Relaxed structures: Ccce AuSn4(010) on P63/mmc BN(0001)

2 cells of AuSn4(010) on 15 of BN(0001), with [10-1] along [7-5-20]; the film is strained by −0.5% and −4.0% in the plane and +2.7% along its normal. The learned potential PET-MAD placed the film on the substrate, for up to three pairs of terminations. DFT then relaxed up to 6 Å on each side of the interface, with the rest of the substrate held and the rest of the film rigid, and the same atoms of each slab alone.

The interface (8 Au, 90 B, 90 N and 32 Sn atoms), relaxed in r2SCAN+rVV10:
220
Lattice="-2.5023 8.6682 0 -8.758 -2.1671 0 0 0 43.2" pbc="T T F"
N -7.49 -1.444 6.657
B -8.741 -0.722 6.657
B -6.239 -0.722 6.657
B -3.737 -0.722 6.657
N -8.741 0.723 6.657
N -6.239 0.723 6.657
N -3.737 0.723 6.657
N -1.235 0.723 6.657
B -7.49 1.445 6.657
B -4.988 1.445 6.657
B -2.486 1.445 6.657
N -9.993 2.89 6.657
N -7.49 2.89 6.657
N -4.988 2.89 6.657
N -2.486 2.89 6.657
B -8.741 3.612 6.657
B -6.239 3.612 6.657
B -3.737 3.612 6.657
B -1.234 3.612 6.657
N -8.741 5.057 6.657
N -6.239 5.057 6.657
N -3.737 5.057 6.657
B -9.992 5.779 6.657
B -7.49 5.779 6.657
B -4.988 5.779 6.657
B -2.486 5.779 6.657
N -7.49 7.224 6.657
N -4.988 7.224 6.657
N -2.486 7.224 6.657
B -3.737 7.946 6.657
B -7.516 -1.454 9.98
N -8.768 -0.732 9.98
N -6.265 -0.732 9.98
N -3.763 -0.732 9.98
B -8.768 0.713 9.98
B -6.265 0.713 9.98
B -3.763 0.713 9.98
B -1.261 0.713 9.98
N -7.517 1.436 9.98
N -5.014 1.436 9.98
N -2.512 1.436 9.98
B -10.019 2.88 9.98
B -7.516 2.88 9.98
B -5.014 2.88 9.98
B -2.512 2.88 9.98
N -8.768 3.603 9.98
N -6.265 3.603 9.98
N -3.763 3.603 9.98
N -1.261 3.603 9.98
B -8.768 5.047 9.98
B -6.265 5.047 9.98
B -3.763 5.047 9.98
N -10.019 5.77 9.98
N -7.517 5.77 9.98
N -5.014 5.77 9.98
N -2.512 5.77 9.98
B -7.516 7.214 9.98
B -5.014 7.214 9.98
B -2.512 7.214 9.98
N -3.763 7.937 9.98
N -7.507 -1.445 13.349
B -8.758 -0.722 13.349
B -6.256 -0.722 13.349
B -3.753 -0.722 13.349
N -8.758 0.722 13.349
N -6.256 0.722 13.349
N -3.753 0.722 13.349
N -1.251 0.722 13.349
B -7.507 1.445 13.349
B -5.005 1.445 13.349
B -2.502 1.445 13.349
N -10.009 2.889 13.349
N -7.507 2.889 13.349
N -5.005 2.889 13.349
N -2.502 2.889 13.349
B -8.758 3.612 13.349
B -6.256 3.612 13.349
B -3.753 3.612 13.349
B -1.251 3.612 13.349
N -8.758 5.056 13.349
N -6.256 5.056 13.349
N -3.753 5.056 13.349
B -10.009 5.779 13.349
B -7.507 5.779 13.349
B -5.005 5.779 13.349
B -2.502 5.779 13.349
N -7.507 7.223 13.349
N -5.005 7.223 13.349
N -2.502 7.223 13.349
B -3.753 7.946 13.349
B -7.507 -1.445 16.585
N -8.758 -0.722 16.585
N -6.256 -0.722 16.585
N -3.753 -0.722 16.585
B -8.758 0.722 16.585
B -6.256 0.722 16.585
B -3.753 0.722 16.585
B -1.251 0.722 16.585
N -7.507 1.445 16.585
N -5.005 1.445 16.585
N -2.502 1.445 16.585
B -10.009 2.889 16.585
B -7.507 2.889 16.585
B -5.005 2.889 16.585
B -2.502 2.889 16.585
N -8.758 3.612 16.585
N -6.256 3.612 16.585
N -3.753 3.612 16.585
N -1.251 3.612 16.585
B -8.758 5.056 16.585
B -6.256 5.056 16.585
B -3.753 5.056 16.585
N -10.009 5.779 16.585
N -7.507 5.779 16.585
N -5.005 5.779 16.585
N -2.502 5.779 16.585
B -7.507 7.223 16.585
B -5.005 7.223 16.585
B -2.502 7.223 16.585
N -3.753 7.946 16.585
N -7.499 -1.414 19.904
B -8.75 -0.692 19.904
B -6.248 -0.692 19.904
B -3.746 -0.692 19.905
N -8.751 0.753 19.902
N -6.248 0.753 19.902
N -3.746 0.753 19.905
N -1.244 0.753 19.905
B -7.5 1.475 19.903
B -4.997 1.475 19.903
B -2.495 1.475 19.904
N -10.002 2.92 19.905
N -7.499 2.92 19.902
N -4.997 2.92 19.904
N -2.495 2.92 19.904
B -8.75 3.642 19.904
B -6.248 3.642 19.904
B -3.746 3.642 19.904
B -1.244 3.642 19.904
N -8.75 5.087 19.905
N -6.248 5.087 19.904
N -3.746 5.087 19.905
B -10.001 5.809 19.905
B -7.499 5.809 19.904
B -4.997 5.809 19.905
B -2.495 5.809 19.906
N -7.499 7.254 19.904
N -4.997 7.254 19.906
N -2.495 7.254 19.907
B -3.746 7.976 19.906
B -7.502 -1.392 23.205
N -8.754 -0.671 23.193
N -6.251 -0.671 23.2
N -3.749 -0.671 23.222
B -8.754 0.775 23.199
B -6.252 0.774 23.2
B -3.749 0.774 23.221
B -1.247 0.774 23.22
N -7.502 1.497 23.186
N -5.001 1.496 23.212
N -2.498 1.496 23.223
B -10.006 2.94 23.214
B -7.502 2.94 23.201
B -5.001 2.941 23.203
B -2.498 2.942 23.211
N -8.754 3.663 23.218
N -6.252 3.663 23.197
N -3.749 3.663 23.201
N -1.248 3.663 23.203
B -8.754 5.108 23.217
B -6.253 5.107 23.21
B -3.749 5.107 23.211
N -10.005 5.831 23.22
N -7.504 5.83 23.21
N -5.001 5.83 23.204
N -2.499 5.831 23.22
B -7.504 7.274 23.212
B -5 7.275 23.224
B -2.499 7.275 23.227
N -3.75 7.998 23.232
Au -8.342 0.002 26.373
Au -5.206 5.431 26.372
Sn -3.472 -0.803 26.908
Sn -9.088 2.443 26.913
Sn -4.46 2.99 26.907
Sn -10.08 6.232 26.896
Sn -5.897 0.608 27.045
Sn -2.035 1.577 27.034
Sn -7.651 4.826 27.041
Sn -2.757 6.02 27.042
Sn -10.019 5.79 29.848
Sn -3.523 -0.351 29.854
Sn -6.88 0.355 29.863
Sn -1.038 1.829 29.856
Sn -4.388 2.539 29.852
Sn -9.153 2.899 29.855
Sn -6.665 5.081 29.861
Sn -3.749 5.774 29.861
Au -6.77 2.717 31.434
Au -2.392 3.803 31.406
Au -8.022 7.053 31.406
Au -3.642 8.135 31.434
Sn -7.886 -1.438 32.999
Sn -5.419 0.76 33.041
Sn -2.485 1.437 33.037
Sn -8.781 1.472 33.006
Sn -4.758 3.979 32.999
Sn -8.116 4.688 33.037
Sn -2.291 6.178 33.041
Sn -5.653 6.89 33.006
Sn -6.462 0.715 35.826
Sn -1.462 1.451 35.825
Sn -7.093 4.702 35.825
Sn -3.334 6.132 35.826
Sn -7.634 -1.845 35.896
Sn -9.045 1.849 35.907
Sn -4.506 3.573 35.896
Sn -5.917 7.267 35.907
Au -3.962 1.087 36.478
Au -9.592 4.337 36.478

The strained slab of Ccce AuSn4(010) alone (8 Au and 32 Sn atoms), relaxed in r2SCAN+rVV10:
40
Lattice="-2.5023 8.6682 0 -8.758 -2.1671 0 0 0 24" pbc="T T F"
Au -8.326 0.008 6.965
Au -5.198 5.425 6.965
Sn -3.423 -0.794 7.471
Sn -9.053 2.457 7.471
Sn -4.472 2.976 7.467
Sn -10.102 6.226 7.467
Sn -5.871 0.575 7.63
Sn -2.023 1.608 7.628
Sn -7.653 4.859 7.628
Sn -2.743 5.992 7.63
Sn -3.512 -0.347 10.425
Sn -6.867 0.361 10.449
Sn -1.026 1.834 10.448
Sn -4.379 2.543 10.424
Sn -9.142 2.903 10.425
Sn -6.656 5.084 10.448
Sn -10.009 5.794 10.424
Sn -3.739 5.779 10.449
Au -6.76 2.722 12.016
Au -2.382 3.807 11.988
Au -8.012 7.058 11.988
Au -3.632 8.139 12.016
Sn -7.876 -1.434 13.581
Sn -5.41 0.765 13.623
Sn -2.476 1.442 13.619
Sn -8.771 1.477 13.587
Sn -4.748 3.984 13.581
Sn -8.106 4.692 13.619
Sn -2.282 6.183 13.623
Sn -5.643 6.894 13.587
Sn -6.453 0.719 16.408
Sn -1.453 1.456 16.407
Sn -7.083 4.706 16.407
Sn -3.325 6.137 16.408
Sn -7.624 -1.84 16.477
Sn -9.035 1.854 16.489
Sn -4.497 3.577 16.477
Sn -5.907 7.271 16.489
Au -3.952 1.091 17.06
Au -9.583 4.342 17.06
